Relaxed point defects in Ga12P9SbAs2 (Cm)

Each is one defect in a periodic cell, named by the atoms that it adds and removes. Nearby atoms may have rearranged, and its site needn't be the most stable one. Unless it was free, the lattice is the bulk crystal's, which may come from another functional.

One interstitial As atom (As7Ga36P27Sb3, charge -1), loosely relaxed in r2SCAN+rVV10:
73
Lattice="0 11.6738 0 10.1138 5.8369 -0.0008 0.001 0 -12.8545" pbc="T T T"
Ga 5.703 9.728 -12.851
Ga 5.66 5.825 -12.83
Ga 2.169 11.676 -12.823
Ga 5.674 13.609 -12.801
P 2.403 8.038 -10.671
P 2.26 3.931 -10.52
P 5.547 5.839 -10.455
P 5.657 9.772 -10.483
Sb 8.965 15.573 -10.484
Sb 8.962 7.792 -10.448
P 2.253 11.748 -10.446
Sb 9.086 11.706 -10.433
P 5.567 13.618 -10.435
Ga 1.486 6.096 -9.837
Ga 4.539 7.846 -9.751
Ga 4.435 3.887 -9.699
Ga 4.473 11.657 -9.728
Ga 1.264 9.79 -9.597
Ga 1.246 2.022 -9.517
Ga 7.665 5.835 -9.49
Ga 7.693 13.604 -9.49
Ga 7.744 9.776 -9.437
P 2.273 6.036 -7.705
As 0.407 4.71 -7.463
As 4.525 7.811 -7.298
As 4.488 11.611 -7.267
P 1.089 1.634 -7.183
As 4.36 3.8 -7.232
P 7.768 5.764 -7.159
P 1.061 9.676 -7.238
P 7.792 9.632 -7.113
P 7.829 13.58 -7.149
Ga 5.531 5.776 -6.433
Ga 8.952 7.682 -6.429
Ga 2.215 7.874 -6.426
Ga 5.636 9.684 -6.372
Ga 2.22 11.491 -6.394
Ga 5.607 13.585 -6.398
Ga 8.941 15.525 -6.431
Ga 2.093 3.535 -6.251
Ga 8.826 11.632 -6.289
P 5.571 5.798 -4.073
P 2.215 7.759 -4.068
P 8.96 15.541 -4.051
P 2.228 3.835 -3.952
P 8.977 7.749 -4.043
P 5.583 9.706 -4.028
P 2.236 11.631 -4.037
P 8.948 11.665 -3.964
P 5.585 13.574 -4.036
Ga 4.494 3.85 -3.257
Ga 1.109 5.813 -3.256
Ga 7.813 5.817 -3.293
Ga 4.477 7.748 -3.307
Ga 1.102 9.712 -3.272
Ga 7.826 9.691 -3.269
Ga 1.105 1.887 -3.222
Ga 4.47 11.641 -3.241
Ga 7.809 13.611 -3.244
P 1.102 1.927 -0.856
P 7.832 5.842 -0.925
P 1.135 5.856 -0.876
As 4.523 7.781 -0.872
P 7.877 9.739 -0.914
P 1.09 9.766 -0.913
P 7.84 13.622 -0.894
As 4.492 3.872 -0.816
As 4.475 11.667 -0.798
Ga 8.964 7.778 -0.184
Ga 8.994 11.69 -0.174
Ga 8.961 15.572 -0.214
Ga 2.211 7.857 -0.132
Ga 2.179 3.879 -0.023

One interstitial As atom (As7Ga36P27Sb3, charge -3), loosely relaxed in r2SCAN+rVV10:
73
Lattice="0 11.6738 0 10.1138 5.8369 -0.0008 0.001 0 -12.8545" pbc="T T T"
Ga 2.201 11.696 -12.851
Ga 5.716 5.861 -12.844
Ga 5.683 9.744 -12.823
Ga 5.668 13.642 -12.782
P 2.287 3.932 -10.453
P 5.61 5.845 -10.468
P 2.28 7.784 -10.464
Sb 9.01 7.804 -10.514
P 5.556 9.735 -10.459
P 2.283 11.697 -10.451
Sb 9.005 15.58 -10.521
Sb 8.971 11.687 -10.392
P 5.556 13.633 -10.426
Ga 4.492 3.92 -9.688
Ga 4.49 7.778 -9.714
Ga 4.485 11.68 -9.684
Ga 1.287 1.982 -9.556
Ga 1.287 9.734 -9.564
Ga 1.277 5.854 -9.511
Ga 7.735 5.858 -9.5
Ga 7.669 9.706 -9.482
Ga 7.681 13.674 -9.47
As 4.512 7.798 -7.262
P 1.163 1.984 -7.199
As 4.506 3.911 -7.238
P 1.156 5.866 -7.162
P 7.885 5.864 -7.177
P 1.18 9.742 -7.208
P 7.881 9.739 -7.176
As 4.54 11.696 -7.244
P 7.919 13.643 -7.162
Ga 5.678 5.855 -6.373
Ga 9.03 7.792 -6.402
Ga 5.693 9.727 -6.375
Ga 2.24 11.704 -6.406
Ga 5.718 13.653 -6.374
Ga 9.049 15.622 -6.42
Ga 2.221 3.931 -6.317
Ga 2.24 7.799 -6.325
Ga 9.048 11.665 -6.246
P 9.403 10.227 -4.276
As 9.383 13.22 -4.223
P 9.098 7.857 -4.069
P 2.26 11.715 -4.059
P 9.151 15.653 -4.088
P 2.344 3.959 -3.971
P 5.71 5.853 -4.025
P 2.379 7.796 -3.982
P 5.561 9.75 -4.037
P 5.535 13.642 -4.039
Ga 7.996 5.886 -3.351
Ga 1.199 1.98 -3.283
Ga 4.56 3.941 -3.274
Ga 4.579 7.793 -3.286
Ga 1.236 9.772 -3.29
Ga 4.439 11.703 -3.316
Ga 1.009 5.865 -3.25
Ga 7.516 10.47 -3.041
Ga 7.423 12.858 -2.955
P 7.872 5.871 -0.966
P 1.154 1.97 -0.879
P 1.084 5.86 -0.858
P 1.152 9.751 -0.885
P 7.852 9.756 -0.852
As 4.507 3.92 -0.808
As 4.502 7.796 -0.824
As 4.501 11.696 -0.833
P 7.824 13.649 -0.818
Ga 9 7.798 -0.262
Ga 8.994 15.612 -0.278
Ga 8.961 11.704 -0.111
Ga 2.184 3.935 -0.003
Ga 2.181 7.79 -0.012

One interstitial As atom (As7Ga36P27Sb3, charge +2, atomic moments summing to 0.6 μB), loosely relaxed in r2SCAN+rVV10:
73
Lattice="0 11.6738 0 10.1138 5.8369 -0.0008 0.001 0 -12.8545" pbc="T T T"
Ga 5.709 9.736 -12.846
Ga 5.715 13.646 -12.848
P 2.318 3.994 -10.498
P 5.488 5.85 -10.549
P 2.303 7.725 -10.489
Sb 9.029 7.853 -10.48
P 5.609 9.708 -10.471
P 2.38 11.689 -10.488
Sb 8.979 11.708 -10.484
P 5.615 13.649 -10.472
Sb 9.006 15.573 -10.47
Ga 4.497 3.89 -9.714
Ga 4.487 7.801 -9.706
Ga 4.578 11.681 -9.717
Ga 1.462 2.048 -9.621
Ga 1.428 9.664 -9.607
Ga 1.25 5.852 -9.532
Ga 7.46 5.868 -9.451
Ga 7.677 9.785 -9.42
Ga 7.679 13.63 -9.417
As 9.96 5.897 -8.775
As 4.456 3.887 -7.267
As 4.462 7.804 -7.265
As 4.5 11.684 -7.267
P 1.103 1.928 -7.222
P 1.103 5.838 -7.184
P 1.109 9.742 -7.214
P 7.739 5.849 -7.099
P 7.844 9.76 -7.114
P 7.846 13.624 -7.111
Ga 2.196 3.917 -6.372
Ga 2.194 7.767 -6.369
Ga 8.941 7.811 -6.382
Ga 5.621 9.738 -6.363
Ga 2.239 11.675 -6.367
Ga 8.992 11.69 -6.373
Ga 5.623 13.63 -6.366
Ga 8.954 15.567 -6.386
Ga 5.509 5.839 -6.312
P 2.228 3.892 -4.021
P 5.57 5.845 -3.988
P 2.225 7.79 -4.017
P 9.001 7.785 -4.021
P 5.602 9.727 -4.024
P 2.259 11.679 -4.013
P 8.99 11.681 -4.01
P 5.607 13.629 -4.027
P 9.002 15.58 -4.026
Ga 4.474 3.881 -3.264
Ga 7.837 5.844 -3.3
Ga 4.469 7.802 -3.261
Ga 7.846 9.727 -3.272
Ga 4.512 11.68 -3.261
Ga 7.85 13.639 -3.276
Ga 1.141 1.942 -3.233
Ga 1.123 5.842 -3.232
Ga 1.14 9.743 -3.232
P 1.156 1.949 -0.853
P 1.131 5.848 -0.863
P 7.854 5.858 -0.936
P 1.163 9.75 -0.852
P 7.884 9.74 -0.901
P 7.889 13.661 -0.906
As 4.49 3.891 -0.827
As 4.486 7.818 -0.824
As 4.543 11.691 -0.817
Ga 9.013 7.768 -0.263
Ga 9.02 15.624 -0.258
Ga 8.996 11.698 -0.224
Ga 5.665 5.855 -0.065
Ga 2.192 3.914 -0.023
Ga 2.192 7.784 -0.013
Ga 2.244 11.69 -0.021

One interstitial As atom (As7Ga36P27Sb3, charge -2, atomic moments summing to 0.5 μB), loosely relaxed in r2SCAN+rVV10:
73
Lattice="0 11.6738 0 10.1138 5.8369 -0.0008 0.001 0 -12.8545" pbc="T T T"
Ga 5.718 5.864 -12.832
Ga 5.683 9.751 -12.807
Ga 2.2 11.705 -12.846
Ga 5.68 13.641 -12.783
P 2.295 3.924 -10.46
P 5.609 5.848 -10.459
P 2.288 7.793 -10.463
Sb 9.004 7.795 -10.502
P 2.281 11.697 -10.451
Sb 9.002 15.58 -10.506
P 5.564 9.74 -10.446
Sb 8.987 11.697 -10.396
P 5.57 13.629 -10.426
Ga 4.501 3.915 -9.698
Ga 4.495 7.783 -9.71
Ga 4.483 11.683 -9.69
Ga 1.288 1.979 -9.564
Ga 1.287 9.736 -9.563
Ga 1.298 5.853 -9.536
Ga 7.728 5.851 -9.494
Ga 7.682 9.718 -9.494
Ga 7.686 13.665 -9.456
As 4.501 7.795 -7.256
P 1.166 1.977 -7.207
As 4.516 3.907 -7.245
P 1.17 5.849 -7.186
P 7.876 5.84 -7.171
P 1.173 9.738 -7.205
P 7.864 9.693 -7.182
As 4.527 11.687 -7.249
P 7.901 13.616 -7.138
Ga 5.669 5.856 -6.369
Ga 9.04 7.756 -6.427
Ga 5.672 9.726 -6.367
Ga 2.234 11.698 -6.404
Ga 5.691 13.637 -6.37
Ga 9.046 15.6 -6.418
Ga 2.232 3.919 -6.339
Ga 2.227 7.794 -6.336
Ga 9.055 11.596 -6.338
P 9.439 10.253 -4.283
As 9.388 13.19 -4.324
P 9.079 7.87 -4.095
P 2.247 11.729 -4.055
P 9.142 15.651 -4.075
P 2.329 3.963 -3.985
P 5.692 5.857 -4.021
P 2.372 7.826 -3.985
P 5.557 9.754 -4.027
P 5.513 13.636 -4.034
Ga 1.178 1.991 -3.275
Ga 7.97 5.891 -3.336
Ga 4.576 7.796 -3.255
Ga 1.225 9.796 -3.275
Ga 4.423 11.697 -3.292
Ga 4.554 3.948 -3.243
Ga 1.086 5.904 -3.244
Ga 7.523 10.467 -3.022
Ga 7.445 12.892 -2.994
P 7.873 5.879 -0.952
P 1.148 1.978 -0.878
P 1.095 5.873 -0.855
P 1.151 9.764 -0.877
As 4.508 3.922 -0.791
As 4.507 7.802 -0.803
P 7.856 9.769 -0.834
As 4.502 11.699 -0.818
P 7.834 13.659 -0.837
Ga 8.998 15.62 -0.26
Ga 9 7.806 -0.247
Ga 8.968 11.719 -0.116
Ga 2.184 3.937 -0.002
Ga 2.186 7.806 -0.004

One interstitial Sb atom (As6Ga36P27Sb4, charge +1), loosely relaxed in r2SCAN+rVV10:
73
Lattice="0 11.6738 0 10.1138 5.8369 -0.0008 0.001 0 -12.8545" pbc="T T T"
Ga 5.678 5.824 -12.844
Ga 2.166 11.675 -12.837
Ga 5.7 13.583 -12.829
P 2.347 3.831 -10.554
P 2.343 7.972 -10.569
P 5.556 5.838 -10.469
Sb 8.939 7.842 -10.477
P 5.547 9.757 -10.497
P 2.235 11.707 -10.453
P 5.605 13.569 -10.46
Sb 8.94 15.614 -10.476
Sb 9.059 11.757 -10.423
Ga 1.628 5.937 -9.847
Ga 4.53 3.851 -9.737
Ga 4.514 7.808 -9.728
Ga 4.442 11.67 -9.719
Ga 1.234 1.966 -9.565
Ga 1.218 9.784 -9.564
Ga 7.661 5.889 -9.486
Ga 7.605 9.779 -9.481
Ga 7.685 13.667 -9.443
Sb 0.103 4.614 -7.962
P 2.236 5.916 -7.536
As 4.64 3.76 -7.281
As 4.458 7.739 -7.279
As 4.448 11.652 -7.265
P 1.087 1.943 -7.183
P 7.835 5.79 -7.158
P 1.077 9.772 -7.207
P 7.599 9.6 -7.119
P 7.878 13.592 -7.129
Ga 2.435 3.774 -6.352
Ga 5.627 5.797 -6.397
Ga 8.909 7.731 -6.396
Ga 2.173 7.905 -6.361
Ga 2.184 11.673 -6.358
Ga 5.694 13.515 -6.35
Ga 8.973 15.542 -6.385
Ga 5.453 9.671 -6.33
Ga 8.692 11.585 -6.282
P 5.589 5.816 -4.054
P 2.255 3.873 -4.021
P 2.212 7.782 -4.02
P 8.976 7.76 -4.03
P 5.562 9.718 -4.002
P 8.969 11.64 -3.981
P 2.226 11.659 -4.012
P 5.606 13.573 -4.014
P 8.974 15.54 -4.02
Ga 4.514 3.865 -3.273
Ga 1.131 5.82 -3.257
Ga 7.826 5.817 -3.28
Ga 4.474 7.754 -3.281
Ga 7.816 9.691 -3.267
Ga 1.114 1.923 -3.244
Ga 1.104 9.73 -3.227
Ga 4.461 11.657 -3.23
Ga 7.836 13.595 -3.235
P 1.107 1.929 -0.874
P 1.155 5.817 -0.869
P 7.847 5.818 -0.922
P 1.102 9.742 -0.867
P 7.844 9.703 -0.908
P 7.88 13.579 -0.875
As 4.533 3.86 -0.835
As 4.495 7.764 -0.844
As 4.468 11.666 -0.798
Ga 8.969 7.759 -0.211
Ga 9.017 11.614 -0.222
Ga 8.971 15.551 -0.205
Ga 2.227 3.844 -0.066
Ga 2.193 7.815 -0.073
Ga 5.662 9.718 -0.004

One interstitial Sb atom (As6Ga36P27Sb4, charge +3), relaxed in r2SCAN+rVV10:
73
Lattice="0 11.6738 0 10.1138 5.8369 -0.0008 0.001 0 -12.8545" pbc="T T T"
Ga 5.705 5.836 -12.849
Ga 5.712 9.733 -12.845
P 5.475 13.614 -10.556
P 2.353 3.747 -10.528
P 5.575 5.831 -10.472
Sb 8.986 7.795 -10.483
P 5.583 9.713 -10.468
Sb 8.974 11.597 -10.512
P 2.355 11.798 -10.531
Sb 8.985 15.683 -10.51
P 2.267 7.78 -10.435
Ga 4.514 3.904 -9.705
Ga 4.506 7.772 -9.681
Ga 4.517 11.648 -9.712
Ga 1.413 5.59 -9.617
Ga 1.42 9.95 -9.618
Ga 7.483 13.642 -9.57
Ga 1.252 1.931 -9.526
Ga 7.645 5.913 -9.422
Ga 7.652 9.683 -9.418
Sb 10.066 13.619 -8.684
As 4.521 3.911 -7.271
As 4.52 11.66 -7.271
P 1.134 1.936 -7.183
P 1.174 5.794 -7.179
As 4.536 7.786 -7.244
P 1.179 9.749 -7.183
P 7.864 5.872 -7.116
P 7.868 9.707 -7.114
P 7.874 13.622 -7.141
Ga 9.021 7.786 -6.365
Ga 5.569 13.618 -6.362
Ga 2.267 3.812 -6.345
Ga 5.658 5.845 -6.335
Ga 2.303 7.776 -6.326
Ga 5.66 9.727 -6.339
Ga 8.999 11.602 -6.34
Ga 2.275 11.739 -6.347
Ga 9.001 15.647 -6.34
P 2.27 3.877 -4.006
P 5.626 5.837 -4.006
P 2.273 7.773 -3.988
P 9.023 7.774 -4.009
P 5.628 9.711 -4.009
P 2.274 11.671 -4.009
P 9.03 11.661 -3.998
P 5.638 13.611 -4.035
P 9.031 15.569 -3.997
Ga 4.522 3.888 -3.279
Ga 7.867 5.838 -3.261
Ga 7.87 9.714 -3.268
Ga 4.526 11.657 -3.276
Ga 7.882 13.616 -3.291
Ga 1.151 1.936 -3.232
Ga 1.171 5.825 -3.228
Ga 4.516 7.775 -3.228
Ga 1.173 9.724 -3.228
P 1.135 1.941 -0.871
P 7.88 5.85 -0.898
P 1.162 9.731 -0.851
P 7.884 9.736 -0.905
P 7.875 13.63 -0.929
As 4.516 3.903 -0.843
P 1.165 5.829 -0.85
As 4.512 7.788 -0.78
As 4.52 11.663 -0.841
Ga 9.02 11.695 -0.289
Ga 9.017 15.562 -0.28
Ga 9.006 7.792 -0.219
Ga 2.217 3.864 -0.055
Ga 2.217 11.693 -0.058
Ga 5.685 13.622 -0.071
Ga 2.198 7.783 -0.005

One interstitial Sb atom (As6Ga36P27Sb4, charge -1), loosely relaxed in r2SCAN+rVV10:
73
Lattice="0 11.6738 0 10.1138 5.8369 -0.0008 0.001 0 -12.8545" pbc="T T T"
Ga 5.658 5.826 -12.816
Ga 5.693 9.726 -12.847
Ga 2.157 11.662 -12.809
Ga 5.663 13.601 -12.794
P 2.413 8.1 -10.719
P 2.25 3.948 -10.546
P 5.646 9.78 -10.48
Sb 9.062 11.724 -10.464
Sb 8.952 15.575 -10.481
P 5.539 5.848 -10.442
Sb 8.952 7.801 -10.432
P 2.237 11.762 -10.433
P 5.546 13.623 -10.432
Ga 1.478 6.152 -9.928
Ga 4.416 3.899 -9.697
Ga 4.526 7.852 -9.741
Ga 4.458 11.66 -9.724
Ga 1.25 9.802 -9.594
Ga 1.237 2.05 -9.506
Ga 7.659 5.839 -9.485
Ga 7.67 13.61 -9.486
Ga 7.728 9.79 -9.436
P 2.458 6.094 -7.865
Sb 0.448 4.711 -7.543
As 4.593 7.855 -7.288
As 4.478 11.623 -7.261
P 1.113 1.605 -7.164
As 4.367 3.825 -7.226
P 7.787 5.773 -7.156
P 1.06 9.623 -7.238
P 7.815 9.653 -7.103
P 7.77 13.616 -7.145
Ga 2.271 7.836 -6.456
Ga 5.557 5.791 -6.424
Ga 8.967 7.684 -6.416
Ga 2.214 11.439 -6.387
Ga 5.567 13.604 -6.375
Ga 8.937 15.524 -6.43
Ga 5.666 9.731 -6.349
Ga 8.78 11.714 -6.261
Ga 2.176 3.457 -6.182
P 5.574 5.783 -4.068
P 2.212 7.723 -4.09
P 8.954 15.53 -4.053
P 8.974 7.742 -4.033
P 5.578 9.698 -4.014
P 2.231 11.604 -4.034
P 5.577 13.561 -4.019
P 2.241 3.796 -3.901
P 8.928 11.655 -3.945
Ga 1.101 5.787 -3.266
Ga 7.813 5.809 -3.286
Ga 4.471 7.73 -3.319
Ga 1.097 9.683 -3.284
Ga 7.817 9.677 -3.251
Ga 1.097 1.854 -3.206
Ga 4.506 3.837 -3.23
Ga 4.46 11.628 -3.231
Ga 7.8 13.608 -3.233
P 1.13 5.85 -0.885
P 7.828 5.84 -0.916
As 4.527 7.774 -0.885
P 7.869 9.729 -0.903
P 1.078 9.761 -0.927
P 7.826 13.626 -0.89
P 1.094 1.911 -0.846
As 4.498 3.872 -0.8
As 4.461 11.662 -0.791
Ga 8.959 7.774 -0.168
Ga 2.213 7.86 -0.169
Ga 8.982 11.69 -0.201
Ga 8.955 15.568 -0.211
Ga 2.178 3.868 -0.042

One interstitial Sb atom (As6Ga36P27Sb4, charge -3), relaxed in r2SCAN+rVV10:
73
Lattice="0 11.6738 0 10.1138 5.8369 -0.0008 0.001 0 -12.8545" pbc="T T T"
Ga 2.226 3.881 -12.821
Ga 5.754 5.829 -12.822
Ga 2.226 7.767 -12.764
P 5.642 5.807 -10.469
Sb 9.01 7.814 -10.498
P 5.621 9.757 -10.531
P 2.293 11.665 -10.486
Sb 9.01 11.73 -10.53
P 5.599 13.63 -10.492
Sb 9.013 15.6 -10.507
P 2.314 3.872 -10.447
P 2.335 7.779 -10.4
Ga 4.519 3.894 -9.706
Ga 4.593 7.78 -9.738
Ga 4.503 11.681 -9.746
Ga 1.299 1.93 -9.559
Ga 1.294 5.819 -9.58
Ga 7.739 5.867 -9.471
Ga 1.294 9.722 -9.548
Ga 7.723 9.781 -9.541
Ga 7.711 13.664 -9.511
As 4.491 3.956 -7.266
P 1.082 5.781 -7.252
As 4.442 7.851 -7.326
As 4.483 11.719 -7.298
P 1.155 1.924 -7.201
P 1.108 9.735 -7.203
P 7.875 9.735 -7.225
P 7.866 13.666 -7.187
P 7.864 5.883 -7.147
Ga 8.941 11.681 -6.457
Ga 2.194 3.895 -6.392
Ga 5.623 5.954 -6.406
Ga 9.023 7.822 -6.427
Ga 5.677 9.789 -6.422
Ga 5.645 13.664 -6.43
Ga 8.999 15.608 -6.402
Ga 2.026 7.718 -6.278
Ga 2.22 11.645 -6.322
Sb 3.358 8.898 -4.346
P 0.71 7.328 -4.206
P 5.677 5.803 -4.059
P 9.011 7.876 -4.051
P 5.76 9.964 -4.116
P 8.988 11.812 -4.129
P 5.619 13.664 -4.099
P 2.29 3.894 -4.041
P 2.192 11.809 -3.976
P 8.967 15.684 -4.04
Ga 4.5 11.776 -3.351
Ga 7.822 13.693 -3.361
Ga 1.145 2.051 -3.257
Ga 4.548 3.874 -3.344
Ga 7.875 5.936 -3.321
Ga 7.926 9.868 -3.34
Ga 1.108 9.641 -3.243
Ga 1.983 5.925 -2.961
Ga 4.095 7 -2.891
P 7.906 5.877 -0.955
P 7.914 9.763 -0.974
P 7.872 13.648 -0.981
P 1.149 1.968 -0.871
As 4.518 3.922 -0.863
P 1.161 9.688 -0.863
As 4.508 11.707 -0.875
P 1.176 5.821 -0.771
As 4.552 7.783 -0.695
Ga 9.009 11.706 -0.275
Ga 9.013 15.583 -0.253
Ga 9.012 7.821 -0.229
Ga 5.747 9.787 -0.058
Ga 2.196 11.666 -0.038
Ga 5.699 13.649 -0.025

One interstitial Sb atom (As6Ga36P27Sb4, charge +2, atomic moments summing to 0.5 μB), relaxed in r2SCAN+rVV10:
73
Lattice="0 11.6738 0 10.1138 5.8369 -0.0008 0.001 0 -12.8545" pbc="T T T"
Ga 5.718 5.828 -12.841
Ga 5.725 9.737 -12.845
P 2.339 3.775 -10.512
P 5.61 5.797 -10.468
P 2.37 7.783 -10.48
Sb 8.986 7.804 -10.48
P 5.615 9.73 -10.471
Sb 8.997 11.646 -10.492
P 2.343 11.789 -10.524
P 5.498 13.6 -10.549
Sb 9.009 15.644 -10.5
Ga 4.511 3.879 -9.706
Ga 4.572 7.767 -9.723
Ga 4.511 11.648 -9.715
Ga 1.453 5.687 -9.638
Ga 1.474 9.881 -9.642
Ga 1.257 1.938 -9.533
Ga 7.486 13.657 -9.498
Ga 7.684 5.888 -9.434
Ga 7.687 9.724 -9.431
Sb 10.069 13.65 -8.62
As 4.494 3.891 -7.265
As 4.541 7.775 -7.271
As 4.486 11.648 -7.269
P 1.125 1.933 -7.187
P 1.169 5.796 -7.193
P 1.171 9.752 -7.185
P 7.865 5.858 -7.124
P 7.868 9.712 -7.121
P 7.748 13.621 -7.098
Ga 5.649 5.825 -6.36
Ga 9.013 7.781 -6.376
Ga 5.652 9.722 -6.361
Ga 8.968 11.639 -6.357
Ga 2.255 11.728 -6.352
Ga 8.965 15.6 -6.365
Ga 2.242 3.822 -6.346
Ga 2.303 7.773 -6.345
Ga 5.523 13.591 -6.308
P 2.256 3.879 -4.003
P 5.621 5.825 -4.023
P 2.28 7.773 -4
P 9.016 7.775 -4.016
P 5.624 9.719 -4.025
P 2.262 11.669 -4.011
P 9.021 11.673 -4.005
P 5.592 13.615 -3.986
P 9.024 15.557 -4.01
Ga 4.501 3.897 -3.251
Ga 7.864 5.831 -3.275
Ga 7.866 9.723 -3.278
Ga 4.506 11.651 -3.257
Ga 7.855 13.618 -3.29
Ga 1.144 1.936 -3.228
Ga 1.163 5.833 -3.228
Ga 4.53 7.773 -3.246
Ga 1.166 9.718 -3.232
P 1.134 1.947 -0.867
P 7.887 5.845 -0.909
P 1.167 9.727 -0.855
P 7.894 9.748 -0.915
P 7.874 13.632 -0.928
As 4.509 3.906 -0.822
P 1.171 5.839 -0.85
As 4.55 7.784 -0.805
As 4.512 11.659 -0.827
Ga 9.024 11.706 -0.264
Ga 9.022 15.56 -0.267
Ga 9.003 7.795 -0.217
Ga 5.685 13.619 -0.059
Ga 2.212 3.871 -0.032
Ga 2.244 7.787 -0.022
Ga 2.209 11.694 -0.047

One interstitial Sb atom (As6Ga36P27Sb4, charge -2, atomic moments summing to 0.5 μB), relaxed in r2SCAN+rVV10:
73
Lattice="0 11.6738 0 10.1138 5.8369 -0.0008 0.001 0 -12.8545" pbc="T T T"
Ga 2.228 3.886 -12.827
Ga 5.736 5.844 -12.802
Ga 2.229 7.772 -12.774
P 2.314 3.874 -10.456
Sb 9.016 7.818 -10.494
P 5.614 9.751 -10.503
P 2.294 11.669 -10.48
Sb 8.985 11.723 -10.534
P 5.596 13.635 -10.487
Sb 8.993 15.608 -10.517
P 5.621 5.83 -10.444
P 2.304 7.788 -10.406
Ga 4.515 3.898 -9.708
Ga 4.54 7.794 -9.725
Ga 4.505 11.685 -9.744
Ga 1.303 1.936 -9.559
Ga 1.274 5.812 -9.615
Ga 1.272 9.738 -9.568
Ga 7.732 5.878 -9.48
Ga 7.722 9.772 -9.53
Ga 7.707 13.667 -9.513
As 4.486 3.942 -7.267
P 1.059 5.751 -7.284
As 4.441 7.831 -7.271
As 4.485 11.709 -7.297
P 1.159 1.923 -7.199
P 7.858 5.89 -7.156
P 1.088 9.75 -7.222
P 7.882 9.729 -7.214
P 7.858 13.67 -7.19
Ga 8.927 11.689 -6.466
Ga 2.2 3.89 -6.385
Ga 5.628 5.913 -6.395
Ga 1.975 7.708 -6.382
Ga 9.031 7.815 -6.423
Ga 5.693 9.799 -6.406
Ga 5.64 13.655 -6.429
Ga 8.983 15.614 -6.413
Ga 2.226 11.645 -6.339
Sb 3.376 8.909 -4.428
P 0.77 7.365 -4.251
P 5.679 5.795 -4.056
P 5.789 9.95 -4.097
P 9.031 11.822 -4.135
P 5.628 13.659 -4.096
P 2.299 3.872 -4.033
P 9.031 7.862 -4.048
P 2.237 11.768 -3.985
P 8.949 15.688 -4.046
Ga 7.83 13.689 -3.355
Ga 4.557 3.868 -3.327
Ga 7.868 5.943 -3.294
Ga 1.076 9.683 -3.257
Ga 7.963 9.866 -3.329
Ga 4.544 11.766 -3.321
Ga 1.155 2.013 -3.236
Ga 1.994 5.918 -2.954
Ga 4.099 7.024 -2.91
P 7.916 9.757 -0.962
P 7.871 13.65 -0.98
P 1.156 1.961 -0.86
As 4.522 3.927 -0.851
P 7.893 5.878 -0.935
P 1.163 9.699 -0.87
As 4.517 11.706 -0.853
P 1.17 5.829 -0.774
As 4.552 7.799 -0.703
Ga 9.002 11.707 -0.272
Ga 9.011 15.585 -0.259
Ga 9.017 7.816 -0.223
Ga 5.753 9.785 -0.032
Ga 2.204 11.668 -0.023
Ga 5.702 13.653 -0.015

One interstitial Ga atom (As6Ga37P27Sb3, charge +1), relaxed in r2SCAN+rVV10:
73
Lattice="0 11.6738 0 10.1138 5.8369 -0.0008 0.001 0 -12.8545" pbc="T T T"
P 2.271 3.895 -10.457
P 5.575 5.825 -10.483
Sb 8.966 7.765 -10.501
P 2.314 7.851 -10.506
P 5.521 9.715 -10.534
P 2.309 11.608 -10.501
Sb 8.972 11.724 -10.502
P 5.575 13.607 -10.483
Sb 8.983 15.58 -10.491
Ga 4.491 3.88 -9.73
Ga 4.498 7.768 -9.734
Ga 4.498 11.669 -9.73
Ga 1.333 1.831 -9.626
Ga 1.333 5.95 -9.631
Ga 1.264 9.725 -9.564
Ga 7.582 9.751 -9.559
Ga 7.672 5.83 -9.484
Ga 7.674 13.658 -9.486
Ga 10.085 9.735 -8.54
As 4.512 3.895 -7.277
As 4.5 7.782 -7.282
As 4.502 11.679 -7.282
P 1.15 1.921 -7.208
P 7.858 5.828 -7.159
P 1.15 5.85 -7.215
P 1.137 9.723 -7.208
P 7.861 9.732 -7.169
P 7.861 13.645 -7.161
Ga 2.26 3.89 -6.368
Ga 5.646 5.839 -6.385
Ga 8.99 7.743 -6.393
Ga 2.238 7.813 -6.378
Ga 5.616 9.723 -6.386
Ga 2.229 11.637 -6.375
Ga 8.991 11.723 -6.394
Ga 5.647 13.622 -6.386
Ga 9.012 15.572 -6.423
P 9.011 15.561 -4.052
P 2.251 3.888 -4.014
P 5.611 5.827 -4.043
P 2.256 7.782 -4.025
P 9.01 7.773 -4.031
P 5.613 9.721 -4.046
P 2.25 11.665 -4.021
P 9.01 11.675 -4.032
P 5.611 13.612 -4.044
Ga 4.503 3.882 -3.267
Ga 7.854 5.825 -3.292
Ga 4.503 7.772 -3.282
Ga 7.858 9.724 -3.298
Ga 4.5 11.669 -3.283
Ga 7.855 13.623 -3.291
Ga 1.147 1.938 -3.235
Ga 1.149 5.838 -3.235
Ga 1.139 9.722 -3.24
P 1.136 1.945 -0.858
P 1.136 5.841 -0.858
P 7.867 5.842 -0.933
P 1.124 9.73 -0.873
P 7.865 9.739 -0.939
P 7.864 13.634 -0.931
As 4.497 3.892 -0.819
As 4.499 7.775 -0.843
As 4.495 11.68 -0.843
Ga 8.989 7.793 -0.248
Ga 8.989 11.683 -0.247
Ga 8.988 15.574 -0.223
Ga 2.191 3.894 -0.002
Ga 5.694 5.837 -0.003
Ga 2.196 7.798 -0.03
Ga 5.679 9.728 -0.048
Ga 2.193 11.664 -0.027
Ga 5.691 13.617 -0.004
